Relaxed structures: Cmcm SrSn(001) on I41/a CaWO4(101)

1 cell of SrSn(001) on 1 of CaWO4(101), with [100] along [010]; the film is strained by +3.0% and +2.8% in the plane and −1.7% along its normal. The learned potential PET-MAD placed the film on the substrate, for up to three pairs of terminations. DFT then relaxed up to 6 Å on each side of the interface, with the rest of the substrate held and the rest of the film rigid, and the same atoms of each slab alone.

The interface (8 Ca, 32 O, 6 Sn, 6 Sr and 8 W atoms), relaxed in r2SCAN+rVV10:
60
Lattice="5.2217 0 0 2.6108 6.2051 0 0 0 44.8" pbc="T T F"
O 6.751 5.567 6.9
Ca 2.673 1.134 7.32
O 3.264 3.325 7.329
O 5.958 2.44 7.819
W 2.572 4.766 8.088
O 3.961 5.862 8.427
O 3.99 0.955 9.151
W 5.245 2.209 9.417
O 6.939 4.371 9.637
O 4.38 3.603 10.139
O 1.319 1.637 10.514
Ca 5.219 5.795 10.58
Ca 2.609 3.281 11.74
O 3.966 1.261 11.816
O 3.429 5.5 12.22
O 6.04 4.721 12.582
W 5.222 0.712 12.951
O 1.26 1.944 13.282
O 3.962 3.133 13.805
W 5.222 4.364 14.136
O 4.403 0.355 14.505
O 4.404 5.781 14.867
Ca 2.611 1.811 15.32
O 6.481 3.821 15.289
O 3.962 3.452 16.535
Ca 2.611 5.463 16.504
O 0.818 1.492 16.957
O 3.429 0.713 17.318
W 5.222 2.909 17.688
O 6.481 4.141 18.019
O 3.962 5.33 18.542
W 2.611 0.356 18.873
O 4.404 2.552 19.242
O 1.793 1.773 19.604
O 6.469 6.018 20.031
Ca 2.612 4.008 20.068
Ca 5.251 1.482 21.246
O 3.934 5.649 21.263
O 6.026 3.709 21.693
O 3.407 2.921 22.081
W 5.236 5.142 22.389
O 3.944 0.112 22.714
O 1.474 1.273 23.254
W 2.748 2.481 23.688
O 4.531 4.759 23.981
O 1.981 3.878 24.516
O 4.21 2.022 24.611
Ca 2.698 6.18 24.615
Sr 5.308 3.506 26.216
Sn 2.284 0.699 26.852
Sn 2.386 2.666 28.905
Sr 4.921 0.042 28.955
Sn 2.337 0.894 31.212
Sr 4.977 3.481 31.154
Sr 4.984 0.151 33.46
Sn 2.373 2.822 33.46
Sn 2.373 0.962 35.718
Sr 4.989 3.561 35.783
Sr 4.987 0.241 38
Sn 2.379 2.709 38.039

The slab of I41/a CaWO4(101) alone (8 Ca, 32 O and 8 W atoms), relaxed in r2SCAN+rVV10:
48
Lattice="5.2217 0 0 2.6108 6.2051 0 0 0 32" pbc="T T F"
O 6.751 5.567 6.988
Ca 2.673 1.134 7.408
O 3.264 3.325 7.418
O 5.958 2.44 7.907
W 2.572 4.766 8.177
O 3.961 5.862 8.515
O 3.99 0.955 9.24
W 5.245 2.209 9.505
O 6.939 4.371 9.725
O 4.38 3.603 10.227
O 1.319 1.637 10.602
Ca 5.219 5.795 10.668
Ca 2.609 3.281 11.828
O 3.966 1.261 11.905
O 3.429 5.5 12.309
O 6.04 4.721 12.67
W 5.222 0.712 13.04
O 1.26 1.944 13.371
O 3.962 3.133 13.893
W 5.222 4.364 14.224
O 4.403 0.355 14.594
O 4.404 5.781 14.955
Ca 2.611 1.811 15.408
O 6.481 3.821 15.378
O 3.962 3.452 16.623
Ca 2.611 5.463 16.593
O 0.818 1.492 17.046
O 3.429 0.713 17.407
W 5.222 2.909 17.777
O 6.481 4.141 18.108
O 3.962 5.33 18.63
W 2.611 0.356 18.961
O 4.404 2.552 19.331
O 1.793 1.773 19.692
O 6.472 6.009 20.106
Ca 2.614 3.996 20.167
Ca 5.228 1.48 21.323
O 3.918 5.646 21.386
O 6.071 3.672 21.784
O 3.502 2.894 22.256
W 5.211 5.077 22.491
O 3.855 0.127 22.768
O 1.269 1.406 23.482
W 2.651 2.516 23.805
O 4.482 4.83 24.078
O 1.952 3.959 24.555
Ca 7.774 6.147 24.605
O 3.695 1.73 25.002

The strained slab of Cmcm SrSn(001) alone (6 Sn and 6 Sr atoms), relaxed in r2SCAN+rVV10:
12
Lattice="5.2217 0 0 2.6108 6.2051 0 0 0 25.6" pbc="T T F"
Sr 5.011 3.676 7.04
Sn 2.4 1.222 7.066
Sr 5.011 0.345 9.321
Sn 2.4 2.938 9.387
Sn 2.397 1.13 11.661
Sr 5.009 3.725 11.652
Sr 5.007 0.373 13.913
Sn 2.396 3.044 13.913
Sn 2.395 1.184 16.17
Sr 5.011 3.783 16.235
Sr 5.009 0.463 18.453
Sn 2.401 2.931 18.492
